Relaxed structures: Fm-3m NaF(100) on P42/mnm SnO2(110)

2 cells of NaF(100) on 1 of SnO2(110), with [011] along [001]; the film is strained by +4.5% and −0.3% in the plane and −0.5% along its normal. The learned potential PET-MAD placed the film on the substrate, for up to three pairs of terminations. DFT then relaxed up to 6 Å on each side of the interface, with the rest of the substrate held and the rest of the film rigid, and the same atoms of each slab alone.

The interface (16 F, 16 Na, 24 O and 12 Sn atoms), relaxed in r2SCAN+rVV10:
68
Lattice="3.2048 0 0 0 6.7203 0 0 0 51.2" pbc="T T F"
O 3.204 0 6.887
O 1.602 2.111 8.06
O 1.602 4.6 8.058
Sn 1.602 6.716 8.052
Sn 3.204 3.356 8.323
O 0.001 6.716 9.5
O 3.204 3.359 10.316
Sn 0 6.718 11.546
O 1.603 1.313 11.593
Sn 1.602 3.358 11.636
O 1.602 5.403 11.594
O 0 3.36 12.892
O 0 0 13.64
Sn 1.602 0 14.946
O 1.602 2.054 14.946
Sn 0 3.36 14.946
O 1.602 4.666 14.946
O 0 0 16.253
O 0 3.36 17
Sn 0 0 18.307
O 1.602 1.306 18.307
Sn 1.602 3.36 18.307
O 1.602 5.414 18.307
O 0 3.36 19.613
O 0 0 20.361
Sn 1.602 0.001 21.658
O 1.602 2.049 21.654
Sn 3.204 3.361 21.661
O 1.602 4.673 21.653
O 0 0 22.981
O 3.204 3.364 23.691
Sn 0 0.003 25.026
Sn 1.6 3.363 25.039
O 1.602 1.285 25.109
O 1.602 5.441 25.114
O 3.202 3.362 26.282
F 0.004 0.007 27.136
Na 3.183 1.987 28.066
Na 3.183 4.745 28.06
F 1.582 3.368 28.652
Na 1.575 0.009 30.732
F 3.177 1.611 30.656
Na 1.573 3.37 30.74
F 3.177 5.127 30.657
F 1.574 0.01 32.984
Na 3.176 1.681 32.961
F 1.574 3.37 32.975
Na 3.176 5.059 32.961
Na 1.574 0.01 35.243
F 3.176 1.69 35.243
Na 1.574 3.37 35.243
F 3.176 5.05 35.243
F 1.574 0.01 37.504
Na 3.176 1.69 37.504
F 1.574 3.37 37.504
Na 3.176 5.05 37.504
Na 1.574 0.01 39.764
F 3.176 1.69 39.764
Na 1.574 3.37 39.764
F 3.176 5.05 39.764
F 1.581 0.013 42.038
Na 3.183 1.693 42.041
F 1.581 3.373 42.038
Na 3.183 5.053 42.041
Na 1.574 0.007 44.301
F 3.178 1.688 44.333
Na 1.574 3.367 44.301
F 3.178 5.048 44.333

The strained slab of Fm-3m NaF(100) alone (16 F and 16 Na atoms), relaxed in r2SCAN+rVV10:
32
Lattice="3.2048 0 0 0 6.7203 0 0 0 30.24" pbc="T T F"
F 1.579 0.01 7.168
Na 3.184 1.691 7.185
F 1.579 3.37 7.167
Na 3.18 5.051 7.185
Na 1.577 0.009 9.448
Na 1.573 3.369 9.448
F 3.179 1.69 9.451
F 3.179 5.05 9.451
F 1.577 0.012 11.724
Na 3.178 1.692 11.723
F 1.577 3.372 11.724
Na 3.18 5.051 11.725
Na 1.576 0.013 13.997
F 3.179 1.693 13.997
Na 1.576 3.373 13.997
F 3.179 5.053 13.997
F 1.576 0.013 16.258
Na 3.179 1.693 16.258
F 1.576 3.373 16.258
Na 3.179 5.053 16.258
Na 1.576 0.013 18.519
F 3.179 1.693 18.519
Na 1.576 3.373 18.519
F 3.179 5.053 18.519
F 1.584 0.016 20.792
Na 3.185 1.696 20.796
F 1.584 3.376 20.792
Na 3.185 5.056 20.796
Na 1.577 0.01 23.055
F 3.18 1.691 23.087
Na 1.577 3.37 23.055
F 3.18 5.051 23.087
